Computed properties of Co6TaSi4 (P-6m2)

This crystal was derived from Co6ZrSi4 (P-6m2; itself a constructed crystal) by replacing Zr by Ta.

Method
Structure relaxed by PBEsol in the program VASP. Relaxed separately: the machine-learned potential PET-OMat-S.

Computing times, on virtual CPUs of a shared Intel Xeon server
Method | k-points | One run
PBEsol (VASP) | 6×6×10 | not given
r2SCAN (Quantum ESPRESSO) | 6×6×10 | 11 min on 12 CPUs
RPA@r2SCAN (VASP) | n/a | not given
PET-OMat-S | n/a | under 1 s on 1 CPU
One run is the wall time to compute the 11-atom cell from scratch, at fixed geometry with those k-points, plus any analysis of its bands, orbitals and charges, which differs between methods. The RPA's time for a cell covers about twenty starts of its program, on the primitive cell and several k-meshes, which count as one run.

The properties listed below are for a state with no moment on Co. The density of states is a broadened average over interpolated bands, and can be 20% or more from the value at the Fermi level itself.

Structure
The crystal is hexagonal (P-6m2). Its primitive cell in extended XYZ format, in Å:
11
Lattice="6.422 0 0 -3.211 5.5616 0 0 0 3.4888" pbc="T T T"
Si 0 3.708 0
Si 4.534 1.09 1.744
Si 1.888 1.09 1.744
Si 3.211 3.381 1.744
Co 1.926 2.596 0
Co 4.496 2.596 0
Co 3.211 0.37 0
Co -1.293 4.454 1.744
Co 1.293 4.454 1.744
Co 0 2.215 1.744
Ta 0 0 0

Stability
At 0 K, PET-OMat-S finds no imaginary vibration in a supercell of 22 atoms. The RPA's numerical error is about 5 meV per atom in a crystal with a clear gap and 15 in one without, or at times three times that, so it doesn't resolve smaller differences. Its formation energies count from magnetic elements whose own energies can be 0.1 to 0.2 eV per atom off. In RPA@r2SCAN (VASP), at the PBEsol geometry and so with some strain energy, this crystal's formation energy from the elements is −0.326 eV/atom.

Properties
Property | Method and value
Formation energy (eV/atom) | PBEsol gives −0.581, PET-OMat-S gives −0.520
Volume per atom (Å³) | PBEsol gives 11.33, PET-OMat-S gives 11.66
Bulk modulus (GPa) | PET-OMat-S gives 217
Density of states within 0.4 eV of E_F (states/eV per atom) | PBEsol gives 0.74

It has no band gap in PBEsol, and the states at the Fermi level are mainly Co d. The hybrid HSE06 in the program VASP has no result, as it failed a test of convergence. The tight-binding model GFN1-xTB has no result, as it relaxes the crystal to another structure.